Relaxed crystal structures

SrMo6S8 (R-3), relaxed in PBE:
{"group": "R-3", "cell": {"a": 9.287, "c": 11.619}, "sites": [["Sr", "3a", 0, 0, 0], ["Mo", "18f", 0.0142, 0.1731, 0.4033], ["S", "6c", 0, 0, 0.2456], ["S", "18f", 0.011, 0.3765, 0.2502]]}

LaMo6S8 (R-3), relaxed in PBE:
{"group": "R-3", "cell": {"a": 9.194, "c": 11.57}, "sites": [["La", "3a", 0, 0, 0], ["Mo", "18f", 0.0164, 0.1757, 0.4034], ["S", "6c", 0, 0, 0.2445], ["S", "18f", 0.0037, 0.3771, 0.2502]]}

LaMo6Se8 (R-3), relaxed in PBE:
{"group": "R-3", "cell": {"a": 9.571, "c": 12.102}, "sites": [["La", "3a", 0, 0, 0], ["Mo", "18f", 0.0159, 0.1693, 0.4076], ["Se", "6c", 0, 0, 0.2429], ["Se", "18f", -0.0011, 0.3718, 0.2501]]}

LaNb6S8 (R-3), relaxed in PBE:
{"group": "R-3", "cell": {"a": 9.239, "c": 12.052}, "sites": [["La", "3a", 0, 0, 0], ["Nb", "18f", 0.0182, 0.1856, 0.3902], ["S", "6c", 0, 0, 0.236], ["S", "18f", 0.0069, 0.3721, 0.2412]]}

LaNb6Se8 (R-3), relaxed in PBE:
{"group": "R-3", "cell": {"a": 9.533, "c": 12.628}, "sites": [["La", "3a", 0, 0, 0], ["Nb", "18f", 0.0207, 0.1809, 0.3929], ["Se", "6c", 0, 0, 0.2349], ["Se", "18f", -0.0031, 0.3657, 0.2399]]}

MgMo6S8 (R-3), relaxed in PBE:
{"group": "R-3", "cell": {"a": 9.357, "c": 10.854}, "sites": [["Mg", "3a", 0, 0, 0], ["Mo", "18f", 0.018, 0.1747, 0.3952], ["S", "6c", 0, 0, 0.2238], ["S", "18f", 0.0121, 0.3843, 0.2526]]}

LaZr6S8 (R-3), relaxed in PBE:
{"group": "R-3", "cell": {"a": 9.787, "c": 12.287}, "sites": [["La", "3a", 0, 0, 0], ["Zr", "18f", 0.0253, 0.2013, 0.3923], ["S", "6c", 0, 0, 0.2443], ["S", "18f", 0.0072, 0.3835, 0.2496]]}

LaSc6S8 (R-3), relaxed in PBE:
{"group": "R-3", "cell": {"a": 10.036, "c": 11.844}, "sites": [["La", "3a", 0, 0, 0], ["Sc", "18f", 0.0146, 0.1963, 0.388], ["S", "6c", 0, 0, 0.2442], ["S", "18f", 0.0195, 0.3917, 0.2549]]}

BaTi6S8 (R-3), relaxed in PBE:
{"group": "R-3", "cell": {"a": 9.584, "c": 11.64}, "sites": [["Ba", "3a", 0, 0, 0], ["Ti", "18f", 0.0201, 0.1977, 0.3964], ["S", "6c", 0, 0, 0.2613], ["S", "18f", 0.0251, 0.3855, 0.2544]]}

BaNb6S8 (R-3), relaxed in PBE:
{"group": "R-3", "cell": {"a": 9.391, "c": 12.274}, "sites": [["Ba", "3a", 0, 0, 0], ["Nb", "18f", 0.0147, 0.1824, 0.3921], ["S", "6c", 0, 0, 0.2437], ["S", "18f", 0.0174, 0.3708, 0.2423]]}

LaMo6Se6S2 (R-3), relaxed in PBE:
{"group": "R-3", "cell": {"a": 9.597, "c": 11.72}, "sites": [["La", "3a", 0, 0, 0], ["Mo", "18f", 0.0162, 0.1679, 0.4039], ["S", "6c", 0, 0, 0.2455], ["Se", "18f", -0.0008, 0.3728, 0.2499]]}
